Relaxed structures from a DFT study of these cases:
- a 2-atom Rh cluster on monolayer h-BN
- a single Rh adatom on monolayer h-BN
- a 3-atom Rh cluster on monolayer h-BN
- a 4-atom Rh cluster on monolayer h-BN
- a 5-atom Rh cluster on monolayer h-BN
- a 6-atom Rh cluster on monolayer h-BN

They can include metastable forms and reference structures, such as a clean host or a free molecule. Learned potentials proposed many of the starting structures, and made any amorphous part.

A slab (B25N25Rh6, net moment 2 μB), relaxed in PBEsol:
56
Lattice="12.5185 0 0 6.2592 10.8413 0 0 0 18.5311" pbc="T T F"
N 3.745 0.717 1.595
N 5.013 2.897 1.624
B 3.777 2.162 1.731
B 5.004 0.007 1.757
N 6.269 0.714 1.765
N 11.268 9.391 1.842
B 6.228 2.163 1.949
N 2.51 2.909 1.925
N 12.516 7.23 1.942
B 12.52 8.675 1.881
B 15.021 8.677 1.949
N 13.773 9.394 1.876
B 13.768 10.839 1.878
B 10.01 -0.001 2.043
N 8.762 0.721 1.998
B 12.512 4.344 2.034
B 15.016 4.365 1.964
N 3.748 5.079 1.974
N 11.263 5.06 2.041
N 13.76 5.069 1.981
B 11.27 6.502 2.001
B 13.767 6.513 1.958
B 16.271 6.517 1.996
N 10.019 7.217 2.03
N 15.019 7.234 1.956
B 10.034 8.656 1.987
N 16.274 9.397 2.016
B 2.567 0.006 2.085
N 1.255 0.722 2.146
N 11.261 0.725 2.114
B 8.767 2.161 2.088
B 11.261 2.172 2.105
B 13.769 2.191 2.143
N 7.512 2.885 2.141
N 10.012 2.891 2.104
N 12.508 2.902 2.093
B 4.998 4.298 2.057
B 7.514 4.343 2.14
B 10.015 4.337 2.095
N 6.264 5.062 2.105
N 8.765 5.058 2.121
B 6.256 6.502 2.099
B 8.765 6.501 2.095
N 5.008 7.232 2.054
N 7.512 7.221 2.119
B 7.504 8.658 2.126
B 17.522 8.672 2.07
N 6.258 9.39 2.131
N 8.77 9.371 2.075
B 18.761 10.832 2.17
Rh 3.117 2.633 4.1
Rh 9.259 10.145 4.133
Rh 1.291 1.064 4.186
Rh 6.424 2.357 4.239
Rh 4.887 4.155 4.247
Rh 4.669 0.875 4.422

A slab (B25N25Rh6, net moment 2 μB), relaxed in rev-vdW-DF2:
56
Lattice="12.5465 0 0 6.2732 10.8656 0 0 0 18.5725" pbc="T T F"
N 3.753 0.72 1.674
N 5.021 2.9 1.661
B 5.016 0.003 1.751
N 6.28 0.716 1.752
B 3.78 2.168 1.758
N 11.292 9.412 1.835
B 6.248 2.166 1.925
N 2.514 2.912 1.935
N 12.545 7.245 1.942
B 12.547 8.693 1.875
N 13.803 9.415 1.876
B 13.798 10.863 1.869
N 8.781 0.722 1.992
B 12.54 4.354 2.033
B 15.051 4.369 1.951
N 3.756 5.087 1.957
N 11.288 5.071 2.04
N 13.793 5.078 1.979
B 11.295 6.517 1.995
B 13.799 6.526 1.958
B 16.308 6.529 1.988
N 5.019 7.249 2.049
N 10.04 7.234 2.021
N 15.053 7.25 1.96
B 10.056 8.676 1.989
B 15.055 8.696 1.954
N 16.311 9.418 2.025
B 16.305 10.864 2.049
N 11.287 0.726 2.124
B 8.784 2.166 2.076
B 11.287 2.177 2.111
N 7.525 2.891 2.114
N 10.034 2.897 2.104
N 12.537 2.908 2.096
B 5.009 4.315 2.053
B 10.037 4.346 2.091
B 7.529 4.352 2.117
N 6.278 5.074 2.087
N 8.783 5.069 2.11
B 6.271 6.518 2.088
B 8.784 6.516 2.088
N 7.529 7.24 2.115
B 7.525 8.681 2.147
B 17.563 8.692 2.078
N 6.274 9.414 2.148
N 8.794 9.396 2.127
B 2.572 0.005 2.155
N 1.258 0.73 2.222
B 13.801 2.199 2.154
B 18.805 10.858 2.195
Rh 1.287 1.121 4.292
Rh 6.458 2.382 4.334
Rh 3.131 2.694 4.26
Rh 4.922 4.212 4.32
Rh 9.259 10.202 4.263
Rh 4.682 0.907 4.582

A slab (B25N25Rh6, net moment 6 μB), relaxed in PBEsol:
56
Lattice="12.5185 0 0 6.2592 10.8413 0 0 0 18.5311" pbc="T T F"
N 16.272 9.397 1.618
N 11.279 0.743 1.751
B 11.272 2.176 1.831
N 12.524 2.895 1.846
N 13.769 5.053 1.846
B 13.767 6.497 1.831
N 15.011 7.206 1.752
B 12.519 0.029 1.943
B 1.256 2.173 1.907
N 2.51 2.888 1.944
N 10.015 2.899 1.927
B 2.502 4.33 1.907
B 12.518 4.337 1.865
N 11.263 5.061 1.91
B 16.249 6.49 1.942
N 12.512 7.223 1.927
B 15.053 8.66 1.922
B 16.301 10.822 1.922
N 1.263 0.73 1.961
B 3.758 2.167 2.044
B 10.014 4.342 1.968
N 3.754 5.046 1.961
B 11.262 6.503 1.968
B 17.486 8.696 1.994
B 2.506 0.004 2.059
N 3.76 0.721 2.09
N 8.774 0.728 2.099
B 6.262 2.169 2.143
B 8.771 2.186 2.064
N 5.011 2.888 2.09
N 7.514 2.893 2.122
B 5.005 4.333 2.059
B 7.511 4.34 2.106
N 6.257 5.059 2.113
N 8.761 5.062 2.066
B 6.259 6.501 2.126
B 8.761 6.506 2.095
N 4.994 7.223 2.059
N 7.507 7.23 2.136
N 10.012 7.228 2.066
B 7.515 8.675 2.126
B 10.012 8.671 2.105
B 12.507 8.657 2.064
N 6.257 9.41 2.059
N 8.762 9.398 2.113
N 11.266 9.392 2.122
N 13.772 9.384 2.099
B 11.268 10.839 2.143
B 7.51 0 2.177
N 6.263 0.721 2.179
Rh 9.583 0.196 4.148
Rh 14.637 8.95 4.148
Rh 16.805 7.684 4.162
Rh 18.022 9.792 4.162
Rh 15.741 8.367 6.209
Rh 16.899 10.372 6.209

A slab (B25N25Rh6, net moment 6 μB), relaxed in rev-vdW-DF2:
56
Lattice="12.5465 0 0 6.2732 10.8656 0 0 0 18.5725" pbc="T T F"
N 16.31 9.417 1.647
N 11.304 0.743 1.76
B 11.297 2.179 1.842
B 13.798 6.512 1.842
N 15.046 7.224 1.76
B 12.548 0.027 1.933
B 1.259 2.177 1.914
N 10.038 2.904 1.94
N 12.551 2.901 1.86
B 2.508 4.34 1.914
B 12.546 4.347 1.883
N 11.289 5.072 1.933
N 13.8 5.065 1.86
B 16.288 6.505 1.933
N 12.541 7.24 1.94
B 15.082 8.68 1.922
B 16.335 10.849 1.922
N 1.265 0.731 1.957
B 3.766 2.172 2.048
N 2.514 2.895 1.952
B 10.036 4.351 1.986
N 3.763 5.059 1.957
B 11.288 6.518 1.986
B 17.531 8.712 1.981
B 2.511 0.004 2.059
N 3.768 0.723 2.092
N 8.793 0.728 2.096
B 6.276 2.174 2.141
B 8.79 2.189 2.066
N 5.022 2.895 2.092
N 7.531 2.899 2.124
B 5.016 4.343 2.059
B 7.528 4.349 2.113
N 6.271 5.071 2.115
N 8.781 5.073 2.081
B 6.273 6.516 2.126
B 8.78 6.521 2.107
N 5.005 7.239 2.058
N 7.523 7.247 2.14
N 10.034 7.244 2.081
B 7.531 8.695 2.126
B 10.035 8.691 2.113
B 12.537 8.678 2.066
N 6.27 9.431 2.058
N 8.781 9.419 2.115
N 11.292 9.414 2.124
N 13.803 9.406 2.096
B 11.293 10.863 2.141
B 7.527 0.001 2.163
N 6.277 0.722 2.169
Rh 9.605 0.206 4.207
Rh 16.858 7.685 4.231
Rh 14.661 8.964 4.207
Rh 18.084 9.809 4.231
Rh 15.775 8.376 6.284
Rh 16.944 10.401 6.284
